Relaxed surfaces of GeSn3S8 (P-4)

Miller indices refer to the conventional cell with roughly a = 5.8 Å, c = 9.8 Å. A slab's termination, or an adsorbate's site, needn't be the most stable one. Unless it was free, the lattice is the bulk crystal's, which may come from another functional.

A (001) slab (2 Ge, 16 S and 6 Sn atoms), relaxed in r2SCAN+rVV10 with the first 12 atoms held:
24
Lattice="5.6172 0 0 0 5.6172 0 0 0 32.9532" pbc="T T F"
S 4.198 1.346 11.953
S 1.419 4.271 11.953
Sn 2.809 2.809 13.263
S 1.346 1.419 14.572
S 4.271 4.198 14.572
Sn 2.809 0 15.856
S 4.331 1.406 17.097
S 1.286 4.211 17.097
Ge 0 0 18.242
S 1.406 1.286 19.386
S 4.211 4.331 19.386
Sn 0 2.809 20.627
S 3.573 0.63 6.738
S 2.013 4.948 6.759
Ge 5.6 0 8.072
S 1.28 1.422 9.228
S 4.3 4.265 9.3
Sn 5.608 2.816 10.674
S 1.408 4.381 21.798
S 4.096 1.435 21.923
Sn 2.676 3.032 23.3
S 1.811 1.162 24.495
Sn 4.792 0.985 24.637
S 4.451 3.938 24.588

A (101) slab (3 Ge, 24 S and 9 Sn atoms), relaxed in r2SCAN+rVV10 with the first 14 atoms held:
36
Lattice="5.6172 0 0 0 11.4325 0 0 0 28.786" pbc="T T F"
S 4.271 8.411 11.861
S 1.406 2.788 12.032
S 4.331 4.84 13.052
S 1.419 10.728 13.085
Ge 0 3.153 13.715
Sn 2.809 8.869 13.715
S 4.211 1.524 14.273
S 1.346 7.046 14.281
Sn 2.809 5.231 14.887
Sn 0 11.127 14.989
S 1.286 3.458 15.502
S 4.198 9.291 15.632
S 4.271 5.651 16.754
S 1.406 0.028 16.925
S 0.837 4.706 7.182
S 1.406 2.917 8.15
S 4.4 7.46 8.098
Ge 5.559 5.77 8.917
S 1.574 9.693 9.045
Sn 2.364 0.489 9.62
S 4.038 4.39 9.778
Sn 2.888 7.927 9.933
Sn 5.549 2.57 10.086
S 4.661 0.339 10.402
S 1.306 6.223 10.626
S 4.335 2.072 17.973
S 1.852 8.111 18.279
Ge 0.02 0.385 18.634
S 1.183 4.104 18.714
Sn 2.752 5.889 18.658
Sn 5.211 7.943 19.134
S 4.296 10.213 19.272
Sn 2.704 2.512 19.713
S 1.3 0.703 20.432
S 4.142 5.485 20.657
S 3.485 3.748 21.638
